Relaxed surfaces of YCa3AlTi3O12 (P1)

Miller indices refer to the conventional cell with roughly a = 5.4 Å, b = 5.5 Å, c = 7.6 Å, alpha = 90.0°, beta = 90.0°, gamma = 90.0°. A slab's termination, or an adsorbate's site, needn't be the most stable one. Unless it was free, the lattice is the bulk crystal's, which may come from another functional.

A (100) slab (2 Al, 6 Ca, 24 O, 6 Ti and 2 Y atoms), relaxed in r2SCAN with the first 16 atoms held:
40
Lattice="5.4184 0 0 0.0103 7.573 0 0 0 25.5405" pbc="T T F"
O 5.271 1.9 10.916
Ca 2.894 1.845 11.439
Ti 5.398 3.804 11.366
Ca 2.465 5.764 11.352
Ti 5.378 7.561 11.366
O 0.073 5.67 11.789
O 1.507 3.426 12.515
O 1.496 0.329 12.575
O 4.238 0.337 12.966
O 4.285 3.424 13.002
O 2.769 5.69 13.661
Y 0.272 1.839 13.986
Al 2.684 0.005 14.056
Ti 2.71 3.816 14.056
Ca 5.162 5.758 14.084
O 2.53 1.882 14.458
O 4.395 0.187 7.865
O 4.409 3.634 7.855
O 2.57 5.706 8.349
Ca 0.01 5.779 8.44
Y 0.117 1.828 8.702
O 2.381 1.878 8.723
Ti 2.882 3.878 8.758
Al 2.887 7.545 8.81
O 0.967 4.01 9.764
O 1.131 7.388 9.772
O 3.649 4.004 10.403
O 3.756 7.355 10.379
O 0.948 3.997 15.024
O 1.075 7.353 15.06
O 3.697 3.996 15.636
O 3.799 7.36 15.594
O 5.237 1.901 16.534
Ca 2.853 1.856 16.69
Ti 0.218 3.839 16.686
Ti 0.205 7.512 16.653
Ca 2.826 5.728 16.912
O 5.189 5.666 17.14
O 1.653 0.08 17.642
O 1.697 3.712 17.606

A (100) slab (2 Al, 6 Ca, 24 O, 6 Ti and 2 Y atoms), relaxed in r2SCAN with the first 16 atoms held:
40
Lattice="5.4184 0 0 0.0103 7.573 0 0 0 25.5282" pbc="T T F"
O 2.795 5.688 11.053
Al 2.709 0.003 11.448
Y 0.297 1.837 11.378
Ti 2.735 3.814 11.448
Ca 5.188 5.757 11.476
O 2.556 1.88 11.851
O 1.046 4.051 12.518
O 1.144 7.321 12.563
O 3.834 7.283 12.966
O 3.758 4.09 13.055
O 5.271 1.9 13.624
Ca 2.894 1.845 14.148
Ti 5.398 3.804 14.074
Ca 2.465 5.764 14.06
Ti 5.378 7.561 14.074
O 0.073 5.67 14.498
O 3.636 3.864 7.893
O 3.651 7.485 7.864
O 0.157 1.894 8.3
Ca 2.54 1.859 8.596
Ti 5.127 0.048 8.796
Ti 5.144 3.735 8.77
O 0.147 5.676 8.811
Ca 2.478 5.701 8.81
O 1.521 0.269 9.946
O 1.59 3.523 9.885
O 4.284 0.308 10.412
O 4.39 3.473 10.434
O 1.668 3.53 15.117
O 1.511 0.339 15.173
O 4.172 0.201 15.688
O 4.376 3.503 15.682
Al 2.453 0.053 16.694
Ti 2.474 3.738 16.74
O 2.814 5.683 16.707
Ca 5.287 5.732 16.828
Y 5.271 1.768 16.964
O 2.997 1.872 17.232
O 0.939 0.019 17.67
O 0.941 3.714 17.652

A (001) slab (2 Al, 6 Ca, 24 O, 6 Ti and 2 Y atoms), relaxed in r2SCAN with the first 15 atoms held:
40
Lattice="5.3157 0 0 -0.0259 5.4183 0 0 0 28.8664" pbc="T T F"
O 2.156 5.318 11.453
O 3.773 1.561 12.979
O 4.247 4.341 12.977
Ti 2.632 0.028 13.357
Ti -0.007 2.771 13.368
O 1.071 1.087 13.605
O 1.594 3.802 13.643
O 3.055 0.124 15.223
O 4.914 2.829 15.243
Ca 2.607 2.513 15.317
Ca 0.01 5.223 15.311
O 1.506 3.877 16.837
O 1.116 1.185 16.875
Ti 2.633 0.008 17.115
Al -0.006 2.755 17.131
O 2.971 0.12 7.622
O 4.986 2.867 7.669
Ca 2.784 2.503 7.847
Ca 5.227 5.148 7.833
O 1.073 1.127 9.338
O 1.561 3.808 9.306
Ti 2.601 5.402 9.432
Al 0.018 2.722 9.485
O 3.818 1.573 9.851
O 4.242 4.317 9.864
Y 5.259 0.336 11.351
Ca 2.694 2.959 11.362
O 0.38 2.6 11.465
O 3.861 1.535 17.561
O 4.198 4.275 17.554
Y 5.19 0.299 19.039
O 0.458 2.633 19.041
Ca 2.773 2.944 19.057
O 2.12 5.338 19.088
O 3.853 1.461 20.612
O 4.182 4.228 20.583
Ti 0.119 2.842 20.819
Ti 2.53 0.098 20.868
O 1.108 1.144 21.218
O 1.558 3.854 21.282

A (010) slab (2 Al, 6 Ca, 24 O, 6 Ti and 2 Y atoms), relaxed in r2SCAN with the first 16 atoms held:
40
Lattice="5.3157 0 0 -0.0028 7.573 0 0 0 25.7102" pbc="T T F"
Ca 2.575 1.801 11.28
O 0.364 5.685 11.365
Ti 5.277 3.75 11.54
Al 5.276 7.561 11.52
O 4.883 1.875 11.596
Ca 2.659 5.719 11.715
O 1.475 0.28 12.642
O 1.563 3.473 12.571
O 4.216 4.14 13.111
O 4.178 7.227 13.068
Ca 5.294 1.804 13.99
O 2.124 5.661 14.09
Ti 2.576 0 14.19
Ti 2.574 3.758 14.215
O 2.998 1.891 14.309
Y 5.192 5.723 14.523
O 4.285 4.003 7.854
O 4.294 7.361 7.858
O 2.14 5.688 8.47
O 2.76 1.89 8.707
Ca 5.233 1.868 8.661
Ti 2.79 3.851 8.794
Ti 2.798 7.504 8.825
Y 0.025 5.699 9.087
O 0.958 3.599 9.787
O 1.022 0.191 9.866
O 3.642 4.105 10.378
O 3.727 7.274 10.386
O 0.994 0.188 15.236
O 0.903 3.55 15.178
O 3.594 4.109 15.744
O 3.737 7.277 15.789
Al 0.107 0.054 16.821
O 0.1 5.655 16.826
Ca 2.609 1.739 16.891
Ti 0.128 3.665 16.866
O 4.881 1.853 17.013
Ca 2.475 5.755 17.221
O 1.598 3.637 17.805
O 1.528 0.078 17.853

A (-112) slab (4 Al, 12 Ca, 48 O, 12 Ti and 4 Y atoms), relaxed in r2SCAN with the first 32 atoms held:
80
Lattice="7.5723 0 0 -0.1362 10.7304 0 0 0 25.707" pbc="T T F"
O 3.777 1.409 11.123
Y 3.896 3.796 11.37
Ti 1.826 1.328 11.523
Al 5.662 1.336 11.508
Ca 0.117 3.906 11.47
Ti 1.823 6.708 11.481
Ti 5.562 6.701 11.49
Ca 3.464 9.537 11.548
O 7.457 6.254 11.578
O 3.679 7.204 11.587
Ca 7.303 9.569 11.589
O 7.521 1.341 11.927
O 2.145 2.942 12.64
O 5.302 10.498 12.61
O 5.156 5.193 12.674
O 1.371 8.255 12.688
O 2.204 0.15 13.019
O 5.322 2.502 13.03
O 1.977 5.635 13.142
O 5.918 7.812 13.133
O 7.49 4.104 13.807
Y 0.037 6.49 14.054
Ca 7.314 1.501 14.232
Al 1.803 4.031 14.193
Ti 5.54 4.023 14.207
Ca 3.83 6.601 14.154
Ti 1.703 9.396 14.174
Ti 5.536 9.403 14.166
Ca 3.58 1.533 14.273
O 3.598 8.949 14.262
O 7.393 9.899 14.271
O 3.662 4.035 14.611
O 2.003 5.679 7.823
O 5.507 7.699 7.84
O 1.986 0.29 7.898
O 5.963 2.248 7.868
O -0.078 9.416 8.498
Y 0.148 1.048 8.747
Ca 7.443 6.755 8.706
Ca 3.853 1.172 8.77
O 3.732 3.603 8.799
Ti 5.732 3.714 8.842
Ti 1.911 4.257 8.825
O 7.484 4.4 8.766
Ca 3.642 6.888 8.868
Ti 5.63 9.151 8.862
Al 1.775 9.531 8.939
O 3.657 9.367 9.02
O 1.635 7.804 9.82
O 5.946 0.233 9.913
O 1.457 2.473 9.888
O 5.246 5.557 9.954
O 5.915 8.213 10.396
O 1.49 10.49 10.448
O 5.85 2.918 10.478
O 2.18 5.087 10.458
O 1.595 2.458 15.177
O 5.836 5.702 15.158
O 5.254 0.243 15.267
O 1.281 7.867 15.271
O 5.901 2.89 15.716
O 1.487 5.22 15.737
O 2.018 10.466 15.806
O 5.67 8.323 15.885
O 3.644 6.848 16.596
Al 5.54 6.563 16.741
Y 3.67 9.211 16.716
Ti 1.722 1.694 16.833
Ti 1.602 6.918 16.823
O 7.493 1.037 16.945
Ti 5.509 1.123 16.854
Ca -0.112 9.402 16.936
O 3.712 1.737 16.959
Ca 3.586 4.168 16.969
Ca 7.28 4.275 17.035
O 7.37 6.774 17.226
O 1.575 3.121 17.823
O 5.363 5.133 17.761
O 1.884 8.441 17.788
O 5.221 10.37 17.832

A (112) slab (4 Al, 12 Ca, 48 O, 12 Ti and 4 Y atoms), relaxed in r2SCAN with the first 32 atoms held:
80
Lattice="7.6087 0 0 -0.1395 10.7019 0 0 0 25.7429" pbc="T T F"
O 0.055 4.036 11.158
Ca 3.708 1.483 11.502
Ca 7.563 1.525 11.468
Ti 5.76 4.026 11.507
O -0.035 8.838 11.55
Ti 1.904 9.385 11.54
O 3.755 9.82 11.455
Al 1.961 4.002 11.554
Y 0.283 6.526 11.622
Ca 3.938 6.524 11.634
Ti 5.71 9.36 11.581
O 3.834 4.021 12.005
O 6.005 5.654 12.583
O 2.195 7.783 12.61
O 6.168 0.155 12.735
O 1.698 2.477 12.665
O 1.569 5.202 13.007
O 6.022 2.893 13.125
O 5.32 8.238 13.095
O 1.675 10.445 13.12
O 3.932 1.362 13.837
O 0.023 7.146 14.133
Ca 3.691 9.552 14.147
Al 5.838 1.328 14.232
Ti 2.028 1.352 14.186
O 3.842 6.163 14.228
Ti 5.781 6.711 14.219
Ca 7.445 9.51 14.18
Ca 0.206 3.849 14.313
Y 4.16 3.851 14.301
Ti 1.978 6.685 14.26
O 0.102 1.346 14.683
O 5.586 3.02 7.875
O 1.742 5.036 7.885
O 5.682 8.323 7.982
O 1.806 10.297 7.966
O 3.79 6.638 8.603
O 0.102 1.645 8.746
Ca 3.756 4.133 8.693
O 3.952 0.939 8.808
Ca 7.537 4.061 8.794
Ti 1.911 1.084 8.918
Ti 5.734 1.566 8.861
Ti 1.961 6.456 8.919
Ca -0.025 9.161 8.903
Y 3.98 9.286 8.946
Al 5.641 6.862 9.04
O -0.067 6.69 9.218
O 5.485 5.147 9.92
O 2.073 8.325 9.877
O 5.918 10.428 9.915
O 2.32 2.865 10.005
O 1.638 0.268 10.534
O 5.578 2.409 10.493
O 2.124 5.577 10.534
O 5.278 7.854 10.488
O 2.263 2.999 15.243
O 6.022 5.046 15.214
O 5.491 10.487 15.237
O 2.263 8.229 15.267
O 5.403 2.485 15.73
O 2.234 0.245 15.906
O 1.634 5.575 15.874
O 5.624 7.757 15.884
O 0.094 9.473 16.684
Al 2.01 9.202 16.772
Ti 5.672 9.605 16.804
Y 0.296 1.216 16.917
O 0.043 3.549 16.907
Ti 2.059 3.831 16.869
Ti 5.884 4.262 16.878
Ca 0.087 6.984 16.943
O 3.859 4.338 16.974
Ca 3.724 6.818 17.013
Ca 4.005 1.231 17.071
O 3.856 9.474 17.167
O 6.075 0.417 17.825
O 2.097 2.313 17.853
O 6.007 5.677 17.869
O 1.907 7.812 17.854

A (-111) slab (4 Al, 12 Ca, 48 O, 12 Ti and 4 Y atoms), relaxed in r2SCAN with the first 33 atoms held:
80
Lattice="7.5723 0 0 3.7227 8.4722 0 0 0 29.4148" pbc="T T F"
Ca 3.589 6.924 11.922
Ca 7.323 6.906 11.873
O 5.836 2.7 12.149
O 3.777 1.038 12.294
O 5.23 5.329 12.548
Ti 1.826 0.834 12.648
Al 5.662 0.846 12.637
O 2.205 4.768 12.83
O 7.521 0.718 13.035
O 9.161 7.481 13.185
Y 3.896 3.223 13.285
Ca 7.689 3.296 13.415
O 5.927 7.714 13.694
O 2.145 2.011 14.219
O 7.457 5.489 14.261
Ti 5.562 5.941 14.319
Ti 9.395 5.95 14.314
O 5.322 1.47 14.45
O 3.679 6.387 14.571
O 5.156 4.135 14.965
Ca 7.314 0.139 15.273
Ca 3.58 0.157 15.322
O 1.977 4.406 15.549
O 7.49 2.743 15.694
O 8.943 7.035 15.948
Ti 5.54 2.539 16.048
Al 1.803 2.552 16.037
O 5.918 6.473 16.23
O 3.662 2.423 16.435
O 1.579 0.714 16.585
Y 7.609 4.928 16.685
Ca 3.83 5.001 16.815
O 5.918 0.947 17.094
O 9.317 6.318 7.818
Ca 3.475 5.065 8.597
Ca 7.505 5.19 8.657
O 2.09 0.884 8.796
O 3.737 7.838 8.911
O 9.119 3.685 9.172
Ti 9.486 7.417 9.249
O 6.117 3.098 9.365
O 5.446 5.819 9.445
Al 5.616 7.669 9.372
O 7.538 7.496 9.517
Y 7.84 1.553 9.752
Ca 3.894 1.485 10.021
O 9.825 6.011 10.375
O 5.957 0.379 10.729
O 3.769 3.774 10.762
Ti 5.696 4.098 10.858
Ti 9.38 4.17 10.917
O 7.519 4.717 11.11
O 5.355 8.159 11.112
O 1.431 2.407 11.535
O 5.864 3.755 17.538
O 3.597 7.2 17.677
Ti 5.53 7.643 17.723
Ti 9.214 7.586 17.733
O 1.478 3.218 17.844
O 7.366 8.134 17.985
O 8.861 5.869 18.346
Ca 7.409 1.885 18.599
Ca 3.325 1.935 18.725
O 5.689 6.103 18.968
Al 5.569 4.235 19.244
O 1.332 0.277 19.332
O 3.74 4.456 19.255
O 9.575 8.169 19.658
Ti 9.154 4.227 19.763
O 5.392 2.431 19.853
O 7.279 4.242 19.867
Y 3.689 6.624 20.07
Ca 7.443 6.724 20.375
O 1.889 2.553 20.518
Ti 5.516 0.987 20.903
O 9.471 5.587 20.917
Ti 1.562 0.667 21.13
O 3.758 0.56 21.245
O 5.315 7.367 21.481
O 7.29 0.934 21.561

A (1-11) slab (4 Al, 12 Ca, 48 O, 12 Ti and 4 Y atoms), relaxed in r2SCAN with the first 33 atoms held:
80
Lattice="7.5723 0 0 -3.7041 8.4769 0 0 0 29.4108" pbc="T T F"
O -2.407 6.018 12.334
Ca 3.464 1.677 12.711
Ca -0.27 1.648 12.754
O 1.986 5.712 12.9
O -0.106 7.391 12.999
O 1.473 3.131 13.286
Ti -2.001 7.614 13.397
Ti 1.832 7.625 13.401
O 5.868 3.639 13.583
O 3.689 7.679 13.905
O 5.302 0.968 13.955
Y 0.046 5.113 13.997
Ca 3.839 5.052 14.134
O 2.068 0.698 14.446
O -1.645 6.4 14.965
Ti 1.69 2.488 15.098
Al 5.526 2.504 15.102
O 3.641 2.893 15.051
O -0.187 2.108 15.237
O 1.38 6.961 15.247
O 1.306 4.309 15.732
Ca 3.473 8.445 16.109
Ca -0.26 8.416 16.152
O 5.7 4.003 16.298
O 3.607 5.682 16.398
O 5.186 1.422 16.685
Ti -2.027 5.916 16.799
Ti 1.713 5.905 16.795
O 2.009 1.93 16.981
O -0.17 5.97 17.303
Y 3.76 3.404 17.395
O -2.261 7.736 17.353
Ca -0.02 3.343 17.532
O 1.881 3.962 7.932
O 3.885 5.96 8.241
O -0.173 5.645 8.299
O 5.448 2.125 8.448
Ti 1.882 5.656 8.354
Al -1.898 5.971 8.631
Ca -0.187 3.341 9.116
O 1.763 7.599 9.053
Ca 3.648 3.334 9.3
O -0.023 0.75 9.629
O -1.812 7.439 9.612
Ti 5.567 0.89 9.674
O 5.434 4.72 9.873
Ti 1.744 0.846 10.197
O 2.095 5.31 10.204
O 3.652 0.966 10.255
O 1.601 2.687 10.538
Y 3.699 6.902 10.524
Ca 0.195 6.83 10.699
O 5.903 2.382 11.093
O 2.212 8.13 11.649
Ti 5.586 4.109 11.677
Al 1.811 4.196 11.705
O -0.056 4.619 11.696
O 3.66 3.815 11.847
O 1.433 0.314 11.92
O 2.121 7.465 17.901
Al 1.62 0.652 18.429
O 2.042 4.546 18.414
Ti 5.38 0.716 18.514
O -0.149 1.315 18.486
O 3.493 0.411 18.67
O 5.187 5.369 18.72
O 4.794 2.613 19.15
Ca -0.489 6.649 19.456
Ca 3.483 6.881 19.752
O -0.312 3.966 19.912
O -2.321 8.462 20.145
O 5.751 0.332 20.3
Ti 5.31 3.987 20.257
Ti 1.796 4.435 20.292
Y -0.139 1.799 20.732
O 3.665 4.765 20.749
O 1.274 6.047 20.74
Ca 3.708 1.438 20.955
O 1.831 2.708 21.066
O 5.558 2.803 21.614

A (11-2) slab (4 Al, 12 Ca, 48 O, 12 Ti and 4 Y atoms), relaxed in r2SCAN with the first 32 atoms held:
80
Lattice="7.6087 0 0 0.1502 10.7149 0 0 0 25.6983" pbc="T T F"
O 0.162 9.29 11.058
Ca 7.557 1.267 11.327
Ca 3.702 1.301 11.369
O 3.926 3.636 11.491
Ti 2.023 3.985 11.501
Al 5.832 4.031 11.525
O 0.097 4.482 11.506
Ti 2.118 9.416 11.518
Ti 5.92 9.375 11.493
Y 0.423 6.778 11.677
Ca 4.078 6.791 11.679
O 3.981 9.385 12.04
O 6.145 7.739 12.549
O 1.577 0.215 12.641
O 2.285 5.602 12.635
O 6.162 2.534 12.697
O 1.709 8.164 13.001
O 1.809 2.918 13.109
O 5.57 5.143 13.05
O 6.211 10.445 13.096
O 3.889 1.253 13.733
Ca 3.825 3.945 14.002
Ca 7.579 3.979 14.045
Ti 2.038 1.338 14.168
Ti 5.844 1.379 14.194
O 0.194 6.314 14.166
Al 2.1 6.709 14.2
Ti 5.9 6.663 14.176
O 3.974 7.16 14.182
Ca 0.346 9.469 14.354
Y 4.299 9.456 14.352
O 0.099 1.348 14.716
O 5.792 10.412 7.84
O 5.817 4.932 7.921
O 1.896 8.375 7.865
O 2.052 3.059 7.966
O 3.907 6.705 8.424
Ca 3.934 9.32 8.586
Ca 7.696 9.41 8.725
O 0.145 1.1 8.801
Ti 5.764 1.146 8.871
Al 1.95 1.56 8.934
O 3.888 1.582 8.865
Y 3.926 3.906 8.912
Ca 0.212 4.015 8.895
Ti 5.773 6.406 8.926
Ti 2.089 6.918 8.856
O 0.102 6.665 9.107
O 5.985 2.932 9.908
O 2.218 5.073 9.85
O 5.535 8.303 9.904
O 2.399 10.52 9.937
O 5.462 5.519 10.449
O 5.595 0.28 10.495
O 1.752 2.408 10.515
O 2.302 7.743 10.485
O 5.53 2.95 15.234
O 6.12 8.332 15.166
O 2.38 10.379 15.162
O 2.402 5.191 15.25
O 5.441 0.175 15.738
O 2.282 2.33 15.829
O 1.837 7.847 15.817
O 5.761 5.584 15.874
O 0.223 3.917 16.729
Ti 5.811 3.793 16.827
Ti 2.156 4.333 16.815
Ca 7.699 6.653 16.838
O 4.041 9.177 16.84
Al 6.02 9.188 16.77
Ti 2.19 9.519 16.786
O 0.157 9.821 16.819
Y 0.315 1.382 16.943
Ca 4.095 6.811 16.982
Ca 3.987 1.381 17.119
O 4.001 3.909 17.316
O 2.072 0.339 17.831
O 6.077 2.249 17.79
O 2.039 5.739 17.832
O 6.053 7.775 17.794

A (111) slab (4 Al, 12 Ca, 48 O, 12 Ti and 4 Y atoms), relaxed in r2SCAN with the first 30 atoms held:
80
Lattice="7.6087 0 0 3.7373 8.4623 0 0 0 28.8056" pbc="T T F"
Ti 5.855 7.633 12.007
Ti 9.658 7.644 11.96
O 2.29 3.676 12.131
O 7.718 7.128 12.142
O 2.436 0.956 12.628
Y 8.037 4.958 12.943
Ca 4.083 4.96 12.955
O 5.691 0.687 13.123
O 7.808 2.45 13.291
O 9.948 6.463 13.482
Ti 5.905 2.551 13.625
Al 2.106 2.543 13.677
O 5.465 7.048 13.798
O 3.979 2.703 14.099
O 6.15 4.435 14.131
Ca 3.853 0.136 14.425
Ca 0.099 0.166 14.38
O 9.323 4.141 14.676
O 7.776 6.341 15.129
O 1.843 1.448 15.214
Ti 5.926 5.955 15.348
Ti 9.732 5.944 15.394
O 6.167 1.987 15.519
O 3.986 5.439 15.53
O 10.05 7.729 16.016
Y 4.305 3.269 16.331
Ca 7.96 3.271 16.343
O 5.697 7.46 16.511
O 4.077 0.76 16.679
O 6.216 4.774 16.87
O 2.945 1.691 7.487
Ca 4.041 3.672 7.842
O 8.684 8.108 7.858
O 0.152 0.209 8.491
O 9.809 5.019 8.505
Ti 5.952 0.761 8.679
Ti 1.918 0.967 8.666
O 5.657 5.366 8.687
O 5.799 2.603 8.972
Ca 7.735 6.45 9.088
Y 4.117 6.587 9.606
O 1.769 2.334 9.832
O 6.227 8.134 9.895
O 3.927 4.045 10.105
Al 5.811 4.238 10.2
Ti 2.018 4.284 10.158
O 5.591 0.372 10.444
O 7.672 4.385 10.53
O 9.836 6.133 10.813
Ca 3.852 1.913 11.104
Ca 7.555 1.888 11.116
O 5.446 5.861 11.289
O 3.943 8.046 11.671
O 5.669 3.132 11.805
Ti 2.2 0.92 17.012
Al 5.982 0.845 17.063
O 9.397 5.388 17.194
O 7.846 0.961 17.546
O 2.417 2.756 17.488
Ca 7.715 6.839 17.586
Ca 3.836 6.791 17.75
O 5.596 2.395 18.077
O 4.032 4.594 18.56
O 9.436 8.107 18.559
O 7.899 3.678 18.811
O 2.478 0.449 18.932
Ti 2.183 4.225 18.926
Ti 6.075 4.156 18.867
O 6.286 6.043 19.288
Y 8.157 1.571 19.713
Ca 4.31 1.81 19.909
O 9.839 5.841 20.096
Al 6.205 7.585 20.091
O 2.352 2.989 20.258
Ti 9.512 7.727 20.331
O 5.584 3.66 20.515
O 4.539 7.639 20.622
O 6.37 0.881 20.824
Ca 4.272 5.387 20.879
O 7.759 7.919 20.865
